Relaxed point defects in Cu2HgSiS4 (Pmn21)

Each is one defect in a periodic cell, named by the atoms that it adds and removes. Nearby atoms may have rearranged, and its site needn't be the most stable one. Unless it was free, the lattice is the bulk crystal's, which may come from another functional.

Ni in place of one Cu atom (Cu15Hg8NiS32Si8, charge +1, atomic moments summing to 1.8 μB), loosely relaxed in r2SCAN:
64
Lattice="7.6095 6.4474 -6.2665 7.6095 -6.4474 -6.2665 -7.6095 6.4474 -6.2665" pbc="T T T"
Cu 5.691 5.332 -15.675
Si 3.799 8.5 -15.639
S 3.801 4.13 -15.13
S 5.488 7.474 -14.817
S 7.599 4.598 -14.639
Ni 1.894 1.101 -12.596
Hg 3.837 4.195 -12.592
Cu 5.679 1.143 -12.533
Cu 9.491 1.135 -12.53
Cu 13.355 1.13 -12.517
Si 0.038 4.404 -12.523
Si 7.6 4.401 -12.505
Cu 1.89 7.562 -12.543
Cu 5.713 7.567 -12.535
S 0.04 2.29 -11.961
S 7.586 2.313 -11.984
S 0.021 8.788 -11.978
S 1.724 5.414 -11.691
S 5.904 5.424 -11.685
S 3.751 1.82 -11.5
S 11.422 1.857 -11.515
S 3.799 8.308 -11.511
Cu 1.905 -1.117 -9.406
Cu 5.7 -1.122 -9.405
Cu 9.527 -1.115 -9.417
Hg -0.023 2.261 -9.388
Hg 7.616 2.257 -9.432
Cu -1.911 5.326 -9.419
Cu 1.917 5.336 -9.41
Cu 5.689 5.342 -9.409
Si -3.774 8.506 -9.399
Si 3.792 8.501 -9.37
Hg 0.001 8.709 -9.431
Si 3.785 2.038 -9.332
S 3.801 -2.311 -8.856
S 3.805 4.127 -8.867
S -3.807 4.136 -8.85
S 5.501 1.026 -8.559
S 9.714 1.029 -8.56
S -2.108 7.466 -8.557
S 2.102 7.477 -8.55
S 2.091 1.019 -8.541
S 5.485 7.478 -8.543
S 7.618 -1.853 -8.387
S 0.002 4.604 -8.38
S 7.6 4.603 -8.379
Hg 3.793 -2.253 -6.319
Cu 1.887 1.121 -6.265
Cu 5.749 1.102 -6.272
Hg -3.777 4.177 -6.307
Hg 3.778 4.174 -6.322
Si 0.004 4.409 -6.245
Si 7.577 4.416 -6.248
S -0.002 2.32 -5.737
S 5.939 -1.06 -5.427
S 1.688 -1.028 -5.424
S -1.691 5.429 -5.418
S 1.701 5.425 -5.426
S 5.885 5.417 -5.422
S -5.929 5.459 -5.403
S 3.821 1.832 -5.261
Hg -0.079 2.286 -3.219
Cu 1.905 -1.128 -3.146
S 2.098 1.047 -2.351

Ni in place of one Cu atom (Cu15Hg8NiS32Si8, charge -1), loosely relaxed in r2SCAN:
64
Lattice="7.6095 6.4474 -6.2665 7.6095 -6.4474 -6.2665 -7.6095 6.4474 -6.2665" pbc="T T T"
Cu 5.743 5.373 -15.678
Si 3.818 8.511 -15.634
S 3.858 4.158 -15.173
S 5.504 7.498 -14.802
S 7.642 4.62 -14.645
Hg 3.157 3.727 -12.734
Cu 13.385 1.158 -12.559
Ni 1.994 1.363 -12.565
Cu 1.93 7.601 -12.57
Cu 5.839 1.131 -12.537
Cu 9.561 1.113 -12.543
Si -0.048 4.428 -12.479
Si 7.554 4.434 -12.496
Cu 5.702 7.467 -12.508
Si 0.008 10.925 -12.518
S 0.073 2.324 -11.997
S 7.683 2.338 -11.988
S 0.059 8.837 -11.975
S 5.782 5.3 -11.773
S 1.617 5.504 -11.655
S 11.458 1.872 -11.508
S 3.828 8.342 -11.522
S 3.898 1.579 -11.424
Cu 1.907 -1.047 -9.47
Hg -0.022 2.304 -9.469
Hg 7.601 2.292 -9.45
Cu 5.702 5.353 -9.496
Cu 5.706 -1.1 -9.391
Cu 9.532 -1.126 -9.409
Si 3.829 2.009 -9.357
Cu -1.927 5.346 -9.39
Cu 1.939 5.332 -9.398
Si -3.78 8.519 -9.386
Si 3.831 8.513 -9.383
Hg 0.027 8.734 -9.426
S 3.793 -2.296 -8.868
S 3.826 4.115 -8.89
S -3.811 4.14 -8.829
S 9.722 1.04 -8.575
S -2.08 7.503 -8.551
S 2.14 7.487 -8.557
S 5.529 7.498 -8.58
S 5.541 1.037 -8.498
S 2.106 1.055 -8.527
S 7.605 -1.85 -8.357
S 0.007 4.633 -8.367
S 7.602 4.635 -8.391
Hg 3.813 4.176 -6.351
Hg 3.719 -2.228 -6.318
Cu 1.886 1.14 -6.265
Hg -3.872 4.274 -6.254
Cu 5.78 1.16 -6.226
Si 0.008 4.39 -6.24
S -0.024 2.306 -5.741
S -5.936 5.6 -5.482
S 1.653 -0.996 -5.4
S 5.852 -1.023 -5.41
S -1.669 5.41 -5.414
S 1.707 5.411 -5.423
S 5.899 5.449 -5.431
S 3.818 1.843 -5.249
Hg 0.112 2.243 -3.197
Cu 1.92 -1.066 -3.125
S 2.162 1.054 -2.211

Ni in place of one Cu atom (Cu15Hg8NiS32Si8, atomic moments summing to 1 μB), relaxed in r2SCAN:
64
Lattice="7.6095 6.4474 -6.2665 7.6095 -6.4474 -6.2665 -7.6095 6.4474 -6.2665" pbc="T T T"
Cu 5.696 5.337 -15.68
Si 3.805 8.5 -15.642
S 3.804 4.134 -15.127
S 5.503 7.485 -14.825
S 7.602 4.597 -14.637
Ni 1.916 1.074 -12.573
Hg 3.827 4.189 -12.584
Cu 5.67 1.145 -12.534
Cu 9.493 1.132 -12.536
Cu 13.37 1.136 -12.518
Si 0.036 4.395 -12.522
Si 7.603 4.401 -12.501
Cu 1.892 7.569 -12.548
Cu 5.716 7.571 -12.546
Si -0.019 10.843 -12.509
S 0.078 2.288 -12.013
S 7.589 2.317 -11.987
S -0.005 8.758 -11.988
S 1.712 5.425 -11.689
S 5.917 5.432 -11.681
S 11.427 1.845 -11.512
S 3.751 1.867 -11.507
S 3.804 8.307 -11.511
Hg 0 2.267 -9.459
Cu 1.908 -1.12 -9.402
Cu 5.697 -1.116 -9.415
Cu 9.526 -1.114 -9.416
Si 3.797 2.044 -9.363
Hg 7.604 2.265 -9.44
Cu -1.916 5.329 -9.412
Cu 1.919 5.334 -9.408
Cu 5.694 5.34 -9.404
Si -3.813 8.499 -9.375
Si 3.8 8.498 -9.372
Hg -0.013 8.709 -9.443
S 3.804 -2.314 -8.856
S 3.807 4.129 -8.852
S -3.809 4.134 -8.848
S 5.5 1.027 -8.555
S 9.718 1.034 -8.561
S -2.122 7.475 -8.553
S 2.103 7.484 -8.554
S 2.102 1.029 -8.546
S 5.493 7.483 -8.542
S 7.614 -1.848 -8.387
S 0 4.602 -8.381
S 7.608 4.6 -8.377
Hg 3.79 -2.265 -6.316
Cu 1.884 1.121 -6.272
Cu 5.723 1.084 -6.269
Hg -3.829 4.198 -6.299
Hg 3.791 4.172 -6.308
Si -0.007 4.412 -6.244
S -0.004 2.327 -5.73
S 5.931 -1.076 -5.423
S 1.694 -1.03 -5.419
S -5.951 5.438 -5.403
S -1.704 5.429 -5.426
S 1.692 5.426 -5.425
S 5.897 5.415 -5.425
S 3.807 1.832 -5.245
Hg -0.031 2.268 -3.198
Cu 1.913 -1.106 -3.141
S 2.084 1.045 -2.292

Ag in place of one Cu atom (AgCu15Hg8S32Si8, charge -2), relaxed in r2SCAN:
64
Lattice="7.6095 6.4474 -6.2665 7.6095 -6.4474 -6.2665 -7.6095 6.4474 -6.2665" pbc="T T T"
Cu 5.754 5.271 -15.624
Si 3.869 8.401 -15.62
S 3.839 4.116 -15.116
S 5.587 7.446 -14.798
S 7.61 4.568 -14.527
Ag 1.882 1.049 -12.56
Cu 13.277 1.054 -12.55
Hg 3.792 4.236 -12.579
Cu 5.829 1.136 -12.516
Cu 9.465 1.155 -12.503
Si -0.036 4.44 -12.49
Si 7.618 4.43 -12.46
Cu 1.922 7.548 -12.541
Cu 5.722 7.575 -12.502
S -0.155 2.396 -11.932
S 7.638 2.367 -11.824
S 1.673 5.426 -11.655
S 5.911 5.438 -11.637
S 11.424 1.835 -11.495
S 3.941 1.926 -11.457
S 3.792 8.266 -11.464
Hg -0.021 8.75 -10.073
Cu 5.711 -1.202 -9.449
Cu 9.539 -1.194 -9.435
Hg 0.021 2.254 -9.392
Cu 5.646 5.249 -9.389
Cu 1.935 5.346 -9.379
Cu -1.917 5.367 -9.383
Si -3.72 8.485 -9.379
Cu 1.906 -1.228 -9.28
Si 3.795 1.987 -9.336
Hg 7.623 2.478 -9.277
Si 3.737 8.453 -9.31
S 3.829 -2.358 -8.816
S -3.75 4.052 -8.833
S 3.793 4.082 -8.806
S 5.372 0.878 -8.562
S 9.879 0.888 -8.56
S 2.062 0.998 -8.564
S -2.129 7.46 -8.488
S 2.103 7.453 -8.482
S 5.46 7.471 -8.548
S 7.621 -1.856 -8.361
S 0.005 4.617 -8.378
S 7.645 5.175 -8.335
S 7.619 2.309 -6.643
Si 7.624 4.436 -6.357
Hg 3.834 -2.263 -6.279
Cu 1.929 1.124 -6.262
Cu 5.708 1.122 -6.297
Hg -3.78 4.138 -6.307
Hg 3.832 4.248 -6.28
Si 0.011 4.396 -6.252
S 0.02 2.326 -5.727
S 1.732 -1.015 -5.398
S 5.905 -0.968 -5.393
S -1.685 5.405 -5.433
S 1.687 5.424 -5.417
S 5.96 5.385 -5.369
S 3.855 1.899 -5.268
S -5.904 5.177 -5.29
Cu 2.013 -1.237 -3.155
Hg -0.053 2.198 -3.143
S 2.14 1.041 -2.495

Ag in place of one Cu atom (AgCu39Hg20S80Si20), relaxed in r2SCAN:
160
Lattice="15.219 0 0 7.6095 -6.4474 -12.533 7.6095 12.8949 -6.2665" pbc="T T T"
S 21.139 5.42 -17.951
S 16.933 5.242 -17.883
S 24.528 5.419 -17.95
S 28.76 5.4 -17.943
Hg 15.22 2.244 -15.713
Hg 22.827 2.246 -15.705
Cu 13.302 5.325 -15.663
Cu 24.74 5.328 -15.67
Cu 20.932 5.361 -15.669
Si 19.031 2.044 -15.637
Si 26.634 2.046 -15.636
Cu 17.152 5.283 -15.618
S 19.063 4.131 -15.107
S 26.63 4.135 -15.116
S 13.108 1.018 -14.821
S 17.332 1.022 -14.824
S 20.724 1.015 -14.824
S 24.938 1.02 -14.822
S 13.107 7.471 -14.819
S 17.352 7.465 -14.841
S 20.737 7.483 -14.767
S 24.939 7.47 -14.813
S 15.21 -1.854 -14.638
S 22.819 -1.837 -14.627
S 15.214 4.587 -14.633
S 22.832 4.593 -14.639
Cu 20.873 -5.368 -12.562
Ag 9.496 -5.316 -12.562
Cu 13.381 -5.348 -12.574
Hg 11.379 -2.222 -12.591
Hg 19.02 -2.246 -12.56
Cu 17.119 1.122 -12.551
Cu 20.936 1.16 -12.556
Hg 11.412 4.196 -12.573
Hg 19.028 4.212 -12.563
Cu 17.121 7.568 -12.569
Cu 17.099 -5.335 -12.545
Si 15.213 -2.044 -12.502
Si 22.776 -2.009 -12.487
Cu 9.511 1.122 -12.545
Cu 13.339 1.125 -12.545
Si 15.217 4.392 -12.5
Si 22.834 4.4 -12.504
Cu 13.349 7.57 -12.545
Cu 20.948 7.585 -12.501
Cu 24.734 7.57 -12.536
S 15.236 -4.131 -11.982
S 15.228 2.307 -11.98
S 22.837 2.314 -11.988
S 15.235 8.761 -11.986
S 22.846 8.76 -11.978
S 22.656 -4.059 -11.923
S 9.28 -1.017 -11.679
S 13.516 -1.022 -11.691
S 16.908 -1.017 -11.687
S 21.099 -0.96 -11.686
S 13.523 5.42 -11.691
S 16.911 5.43 -11.697
S 21.142 5.426 -11.684
S 24.529 5.425 -11.687
S 18.997 -4.595 -11.503
S 11.422 1.85 -11.505
S 19.019 1.868 -11.51
S 11.431 8.297 -11.509
S 19.02 8.304 -11.503
S 11.58 -4.515 -11.443
Si 19.02 -4.399 -9.369
Hg 7.632 -4.199 -9.392
Hg 15.223 -4.21 -9.444
Cu 9.502 -1.126 -9.406
Cu 13.293 -1.114 -9.417
Cu 17.11 -1.123 -9.412
Cu 20.904 -1.114 -9.412
Si 11.414 2.049 -9.37
Si 19.022 2.056 -9.375
Hg 7.611 2.247 -9.445
Hg 15.217 2.245 -9.438
Cu 9.518 5.311 -9.413
Cu 13.311 5.311 -9.417
Cu 17.125 5.324 -9.425
Cu 20.926 5.318 -9.413
Si 11.421 8.484 -9.374
Si 19.023 8.495 -9.368
Hg 15.223 8.695 -9.441
Hg 22.836 8.702 -9.436
Si 11.455 -4.37 -9.331
S 19.014 -2.309 -8.861
S 11.415 4.137 -8.852
S 19.022 4.147 -8.867
S 11.425 10.574 -8.855
S 11.406 -2.286 -8.813
S 19.01 10.583 -8.844
S 9.719 1.023 -8.552
S 17.33 1.024 -8.558
S 20.719 1.033 -8.559
S 9.724 7.462 -8.557
S 13.117 7.46 -8.559
S 17.329 7.464 -8.559
S 20.72 7.466 -8.562
S 13.107 1.027 -8.549
S 15.199 -1.859 -8.383
S 7.592 -1.841 -8.367
S 7.61 4.59 -8.372
S 15.221 4.596 -8.382
S 15.203 11.039 -8.367
S 22.838 11.04 -8.36
Hg 19.038 -2.259 -6.318
Hg 11.415 -2.237 -6.277
Cu 5.745 1.13 -6.283
Cu 9.518 1.128 -6.273
Cu 13.33 1.127 -6.267
Cu 17.128 1.132 -6.278
Hg 11.412 4.198 -6.31
Hg 19.017 4.233 -6.331
Cu 20.918 7.541 -6.288
Cu 9.511 7.55 -6.279
Cu 13.348 7.567 -6.285
Cu 17.126 7.564 -6.288
Hg 11.459 10.599 -6.323
Hg 19.032 10.646 -6.299
Si 15.22 -2.052 -6.248
Si 7.609 -2.044 -6.233
Si 7.611 4.389 -6.238
Si 15.218 4.394 -6.249
Si 7.612 10.785 -6.227
Si 15.225 10.839 -6.232
S 7.626 2.304 -5.716
S 15.23 2.309 -5.731
S 7.587 8.698 -5.725
S 15.235 8.752 -5.717
S 16.924 -1.031 -5.454
S 5.912 -1.021 -5.422
S 9.299 -1.015 -5.409
S 13.537 -1.024 -5.409
S 5.916 5.409 -5.418
S 9.305 5.412 -5.417
S 13.526 5.418 -5.427
S 16.907 5.426 -5.426
S 19.06 1.882 -5.297
S 11.421 1.855 -5.233
S 11.425 8.267 -5.236
S 19.025 8.299 -5.239
Cu 17.14 -1.19 -3.19
Si 3.804 2.059 -3.164
Hg 7.604 2.248 -3.173
Hg 15.153 2.291 -3.183
Cu 13.303 5.311 -3.152
Cu 17.117 5.323 -3.152
Cu 5.693 -1.106 -3.147
Cu 9.5 -1.128 -3.131
Cu 13.303 -1.147 -3.128
Si 11.403 2.046 -3.1
Cu 5.694 5.315 -3.146
Cu 9.51 5.313 -3.141
S 3.792 4.136 -2.599
S 11.409 4.132 -2.576
S 2.087 1.008 -2.49
S 5.483 1.032 -2.306
S 9.709 1.019 -2.285
S 13.097 1.007 -2.291

Pd in place of one Cu atom (Cu15Hg8PdS32Si8, charge +1, atomic moments summing to 1.7 μB), relaxed in r2SCAN:
64
Lattice="7.6095 6.4474 -6.2665 7.6095 -6.4474 -6.2665 -7.6095 6.4474 -6.2665" pbc="T T T"
Cu 5.691 5.328 -15.671
Si 3.803 8.488 -15.633
S 3.802 4.124 -15.133
S 5.495 7.472 -14.817
S 7.597 4.592 -14.649
Pd 1.909 1.14 -12.614
Hg 3.783 4.174 -12.596
Cu 5.72 1.128 -12.532
Cu 9.496 1.123 -12.532
Cu 13.325 1.13 -12.523
Si -0.005 4.425 -12.504
Si 7.592 4.4 -12.516
Cu 1.889 7.568 -12.536
Cu 5.721 7.566 -12.531
Si -0.01 10.842 -12.511
S 7.607 2.31 -11.987
S 0.011 8.764 -11.974
S -0.059 2.342 -11.941
S 1.698 5.421 -11.682
S 5.898 5.417 -11.691
S 11.408 1.85 -11.513
S 3.803 8.288 -11.508
S 3.867 1.863 -11.448
Cu 1.911 -1.124 -9.393
Cu 5.706 -1.122 -9.397
Cu 9.527 -1.122 -9.403
Hg -0.004 2.275 -9.386
Hg 7.623 2.265 -9.432
Cu -1.92 5.335 -9.412
Cu 1.918 5.329 -9.406
Cu 5.7 5.33 -9.413
Si 3.792 8.494 -9.37
Hg -0.025 8.693 -9.426
Si 3.827 2.059 -9.312
S 3.809 -2.314 -8.857
S -3.8 4.123 -8.85
S 3.811 4.145 -8.837
S 9.716 1.024 -8.553
S -2.14 7.472 -8.559
S 2.098 7.478 -8.553
S 5.486 7.472 -8.55
S 2.115 1.026 -8.549
S 5.523 1.025 -8.535
S 7.615 -1.847 -8.372
S -0.002 4.622 -8.381
S 7.613 4.604 -8.377
Hg 3.799 -2.255 -6.317
Cu 1.897 1.123 -6.266
Cu 5.737 1.121 -6.267
Hg -3.776 4.157 -6.315
Hg 3.792 4.23 -6.304
Si -0.003 4.412 -6.249
S 0.003 2.326 -5.749
S 1.686 -1.037 -5.448
S 5.909 -1.018 -5.414
S -5.907 5.373 -5.381
S -1.698 5.417 -5.412
S 1.687 5.425 -5.409
S 5.919 5.424 -5.414
S 3.825 1.878 -5.296
Cu 1.918 -1.181 -3.183
Si 3.796 2.05 -3.16
Hg -0.088 2.302 -3.221
S 2.059 1.015 -2.496

Pd in place of one Cu atom (Cu15Hg8PdS32Si8, charge -1), relaxed in r2SCAN:
64
Lattice="7.6095 6.4474 -6.2665 7.6095 -6.4474 -6.2665 -7.6095 6.4474 -6.2665" pbc="T T T"
Cu 5.741 5.365 -15.674
Si 3.816 8.499 -15.635
S 3.85 4.157 -15.17
S 5.513 7.497 -14.815
S 7.636 4.613 -14.645
Hg 3.175 3.788 -12.727
Cu 5.899 1.098 -12.564
Cu 9.548 1.099 -12.551
Cu 13.315 1.141 -12.577
Pd 1.998 1.358 -12.552
Cu 1.931 7.601 -12.56
Si 7.557 4.429 -12.501
Cu 5.718 7.471 -12.523
Si 0.021 10.889 -12.504
S 7.699 2.341 -11.985
S -0.104 2.404 -11.952
S 0.049 8.806 -11.967
S 5.795 5.309 -11.773
S 1.595 5.504 -11.652
S 11.425 1.865 -11.505
S 3.836 8.319 -11.52
S 4.049 1.707 -11.386
Hg 7.594 2.294 -9.451
Cu 5.712 5.326 -9.497
Cu 1.932 -1.104 -9.408
Cu 5.721 -1.099 -9.4
Cu 9.531 -1.119 -9.396
Hg 0.025 2.289 -9.441
Cu 1.926 5.329 -9.399
Cu -1.931 5.351 -9.387
Si 3.828 8.501 -9.385
Hg 0.01 8.729 -9.425
Si 3.866 2.034 -9.334
S 3.826 -2.314 -8.854
S 3.822 4.137 -8.865
S -3.804 4.129 -8.835
S 9.722 1.039 -8.562
S -2.104 7.507 -8.565
S 2.134 7.485 -8.559
S 5.521 7.474 -8.584
S 2.132 1.044 -8.54
S 5.553 1.031 -8.474
S -0.001 4.629 -8.371
S 7.612 4.631 -8.378
S 7.604 -1.835 -8.347
Hg 3.73 -2.235 -6.308
Cu 1.9 1.131 -6.272
Hg -3.848 4.243 -6.278
Hg 3.826 4.241 -6.34
Si 7.509 -1.981 -6.199
Cu 5.773 1.185 -6.219
Si 0.006 4.388 -6.244
S -0.01 2.307 -5.744
S 1.658 -1.004 -5.419
S 5.814 -0.971 -5.404
S -1.676 5.403 -5.422
S 1.693 5.413 -5.413
S -5.916 5.467 -5.412
S 5.929 5.454 -5.422
S 3.822 1.898 -5.297
Cu 1.927 -1.122 -3.156
Si 3.82 2.082 -3.167
Hg 0.036 2.281 -3.191
S 2.131 1.045 -2.405

Pd in place of one Cu atom (Cu15Hg8PdS32Si8, atomic moments summing to 0.9 μB), loosely relaxed in r2SCAN:
64
Lattice="7.6095 6.4474 -6.2665 7.6095 -6.4474 -6.2665 -7.6095 6.4474 -6.2665" pbc="T T T"
Cu 5.734 5.355 -15.675
Si 3.822 8.503 -15.632
S 3.842 4.152 -15.175
S 5.514 7.49 -14.813
S 7.626 4.611 -14.647
Hg 3.344 3.912 -12.712
Pd 2.032 1.361 -12.64
Cu 1.926 7.597 -12.552
Cu 5.811 1.125 -12.548
Cu 9.527 1.131 -12.534
Cu 13.364 1.165 -12.527
Si 7.552 4.422 -12.507
Si -0.055 4.468 -12.485
Cu 5.724 7.476 -12.519
Si 0.016 10.861 -12.506
S 7.657 2.328 -11.983
S -0.012 2.382 -11.958
S 0.032 8.778 -11.974
S 5.804 5.32 -11.756
S 1.638 5.484 -11.653
S 11.438 1.86 -11.511
S 3.837 8.301 -11.511
S 3.997 1.809 -11.366
Cu 5.713 5.33 -9.481
Cu 1.931 -1.114 -9.402
Cu 5.717 -1.111 -9.403
Cu 9.537 -1.114 -9.405
Hg 0.017 2.277 -9.4
Hg 7.615 2.285 -9.439
Cu -1.924 5.349 -9.398
Cu 1.929 5.332 -9.394
Si 3.819 8.498 -9.376
Hg 0.012 8.732 -9.433
Si 3.858 2.061 -9.279
S 3.824 -2.315 -8.855
S -3.801 4.135 -8.838
S 3.823 4.156 -8.833
S 9.731 1.038 -8.56
S -2.119 7.5 -8.567
S 2.125 7.486 -8.552
S 5.51 7.469 -8.554
S 2.128 1.04 -8.536
S 5.552 1.026 -8.496
S 7.62 -1.824 -8.359
S -0.001 4.628 -8.378
S 7.611 4.618 -8.378
Hg 3.726 -2.24 -6.323
Cu 1.893 1.125 -6.266
Hg -3.845 4.199 -6.284
Hg 3.811 4.246 -6.306
Cu 5.761 1.141 -6.239
Si 0 4.402 -6.248
S -0.009 2.316 -5.751
S 1.657 -1.021 -5.429
S 5.844 -1.013 -5.411
S -5.919 5.428 -5.402
S -1.692 5.413 -5.421
S 1.686 5.428 -5.414
S 5.931 5.445 -5.421
S 3.829 1.884 -5.306
Cu 1.919 -1.149 -3.168
Si 3.81 2.076 -3.178
Hg -0.069 2.32 -3.22
S 2.077 1.048 -2.484

Pd in place of one Cu atom (Cu15Hg8PdS32Si8, charge +2, atomic moments summing to 0.8 μB), relaxed in r2SCAN:
64
Lattice="7.6095 6.4474 -6.2665 7.6095 -6.4474 -6.2665 -7.6095 6.4474 -6.2665" pbc="T T T"
Cu 5.686 5.324 -15.671
Si 3.804 8.486 -15.647
S 3.802 4.115 -15.13
S 5.494 7.47 -14.818
S 7.596 4.597 -14.654
Pd 1.907 1.149 -12.611
Hg 3.79 4.177 -12.589
Cu 5.722 1.132 -12.532
Cu 9.494 1.128 -12.531
Cu 13.326 1.135 -12.516
Si -0.005 4.419 -12.499
Si 7.591 4.395 -12.515
Cu 1.889 7.569 -12.536
Cu 5.72 7.57 -12.529
Si -0.012 10.849 -12.509
S 7.606 2.308 -11.988
S 0.018 8.768 -11.971
S -0.059 2.337 -11.931
S 1.7 5.423 -11.685
S 5.897 5.421 -11.691
S 3.867 1.858 -11.46
S 11.407 1.852 -11.526
S 3.802 8.291 -11.518
Cu 1.914 -1.124 -9.39
Cu 5.707 -1.126 -9.396
Cu 9.531 -1.127 -9.401
Hg -0.007 2.267 -9.378
Hg 7.622 2.258 -9.436
Cu -1.923 5.331 -9.407
Cu 1.921 5.328 -9.403
Cu 5.693 5.328 -9.407
Si 3.791 8.491 -9.375
Hg -0.025 8.688 -9.42
Si 3.826 2.053 -9.321
S 3.81 -2.318 -8.856
S -3.801 4.118 -8.848
S 3.81 4.137 -8.833
S 9.717 1.023 -8.558
S -2.135 7.472 -8.56
S 2.095 7.479 -8.555
S 2.113 1.027 -8.546
S 5.525 1.024 -8.536
S 5.488 7.474 -8.548
S 7.617 -1.844 -8.373
S -0.002 4.626 -8.386
S 7.611 4.607 -8.383
Hg 3.799 -2.252 -6.314
Cu 1.891 1.125 -6.261
Cu 5.741 1.129 -6.264
Hg -3.77 4.163 -6.309
Hg 3.792 4.233 -6.292
Si 0.001 4.416 -6.246
S 0.001 2.328 -5.743
S 1.685 -1.037 -5.449
S 5.91 -1.012 -5.416
S -5.902 5.383 -5.384
S -1.698 5.421 -5.417
S 1.692 5.43 -5.412
S 5.914 5.428 -5.419
S 3.823 1.875 -5.305
Cu 1.919 -1.186 -3.18
Si 3.795 2.04 -3.166
Hg -0.093 2.294 -3.213
S 2.054 1.012 -2.499

Fe in place of one Cu atom (Cu15FeHg8S32Si8, charge +1, atomic moments summing to 3.7 μB), loosely relaxed in r2SCAN:
64
Lattice="7.6095 6.4474 -6.2665 7.6095 -6.4474 -6.2665 -7.6095 6.4474 -6.2665" pbc="T T T"
Cu 5.689 5.327 -15.678
Si 3.794 8.501 -15.648
S 3.799 4.132 -15.133
S 5.481 7.469 -14.821
S 7.602 4.605 -14.643
Cu 5.717 1.138 -12.553
Hg 3.835 4.265 -12.604
Fe 1.872 1.086 -12.501
Cu 9.496 1.132 -12.542
Cu 13.331 1.103 -12.526
Si 0.004 4.444 -12.525
Si 7.61 4.403 -12.508
Cu 1.884 7.565 -12.548
Cu 5.719 7.57 -12.544
S -0.028 2.342 -11.967
S 7.604 2.321 -11.985
S -0.003 8.756 -11.983
S 1.706 5.422 -11.687
S 5.92 5.43 -11.681
S 3.81 1.869 -11.506
S 11.416 1.857 -11.518
S 3.797 8.279 -11.506
Cu 1.92 -1.124 -9.395
Cu 5.701 -1.115 -9.413
Cu 9.528 -1.106 -9.422
Hg -0.027 2.247 -9.362
Hg 7.617 2.258 -9.445
Cu -1.915 5.326 -9.416
Cu 1.912 5.339 -9.408
Cu 5.687 5.334 -9.409
Si -3.779 8.502 -9.382
Si 3.794 8.496 -9.37
Hg 0.009 8.718 -9.439
Si 3.802 2.05 -9.338
S 3.814 -2.317 -8.858
S -3.811 4.137 -8.859
S 3.8 4.134 -8.858
S 2.103 1.023 -8.551
S 5.504 1.028 -8.558
S 9.714 1.032 -8.559
S -2.103 7.472 -8.561
S 2.102 7.478 -8.553
S 5.485 7.468 -8.543
S 7.619 -1.839 -8.389
S 0 4.602 -8.385
S 7.596 4.594 -8.379
Hg 3.788 -2.256 -6.318
Cu 1.881 1.121 -6.273
Cu 5.718 1.113 -6.28
Hg -3.692 4.119 -6.333
Hg 3.78 4.172 -6.314
Si 7.573 4.377 -6.253
Si 0.01 4.413 -6.246
S -0.002 2.326 -5.732
S 1.693 -1.022 -5.419
S 5.91 -1.032 -5.425
S -5.894 5.344 -5.42
S -1.682 5.438 -5.419
S 1.703 5.431 -5.429
S 5.9 5.407 -5.42
S 3.801 1.836 -5.244
Hg -0.098 2.295 -3.214
Cu 1.897 -1.121 -3.142
S 2.086 1.049 -2.32

Fe in place of one Cu atom (Cu15FeHg8S32Si8, charge +3, atomic moments summing to 3.7 μB), loosely relaxed in r2SCAN:
64
Lattice="7.6095 6.4474 -6.2665 7.6095 -6.4474 -6.2665 -7.6095 6.4474 -6.2665" pbc="T T T"
Cu 5.682 5.322 -15.668
S 3.797 4.129 -15.132
S 5.477 7.465 -14.822
S 7.6 4.603 -14.654
Cu 5.729 1.136 -12.566
Hg 3.83 4.311 -12.61
Fe 1.894 1.106 -12.504
Cu 9.496 1.138 -12.542
Cu 13.328 1.09 -12.52
Si 0.013 4.438 -12.532
Si 7.606 4.406 -12.511
Cu 1.878 7.574 -12.54
Cu 5.715 7.583 -12.544
S -0.023 2.317 -11.966
S 7.604 2.323 -11.988
S -0.003 8.758 -11.981
S 1.706 5.422 -11.686
S 5.912 5.436 -11.685
S 3.836 1.861 -11.518
S 11.416 1.858 -11.529
S 3.791 8.284 -11.515
Cu 1.928 -1.134 -9.394
Cu 5.7 -1.122 -9.397
Cu 9.534 -1.105 -9.415
Si 11.399 2.05 -9.39
Hg 7.631 2.263 -9.45
Cu -1.915 5.31 -9.415
Cu 1.916 5.333 -9.398
Cu 5.676 5.322 -9.407
Si -3.765 8.503 -9.386
Si 3.789 8.493 -9.372
Hg 0.018 8.71 -9.433
Si 3.804 2.039 -9.328
Hg -0.03 2.24 -9.324
S 3.815 -2.32 -8.853
S -3.816 4.138 -8.864
S 3.796 4.124 -8.869
S 2.103 1.012 -8.554
S 5.515 1.024 -8.564
S 9.712 1.03 -8.557
S -2.095 7.463 -8.571
S 2.098 7.474 -8.554
S 5.481 7.46 -8.544
S 7.627 -1.844 -8.398
S 0 4.606 -8.39
S 7.588 4.602 -8.387
Hg 3.775 -2.251 -6.307
Cu 1.879 1.133 -6.268
Cu 5.721 1.112 -6.278
Hg -3.65 4.11 -6.342
Hg 3.767 4.181 -6.312
Si 7.557 4.38 -6.259
Si 0.016 4.418 -6.242
S 0 2.325 -5.73
S 1.687 -1.009 -5.419
S 5.918 -1.039 -5.433
S -5.912 5.383 -5.424
S -1.679 5.442 -5.414
S 1.708 5.438 -5.431
S 5.887 5.402 -5.418
S 3.801 1.831 -5.246
Hg -0.145 2.302 -3.219
Cu 1.893 -1.12 -3.134
S 2.089 1.041 -2.289
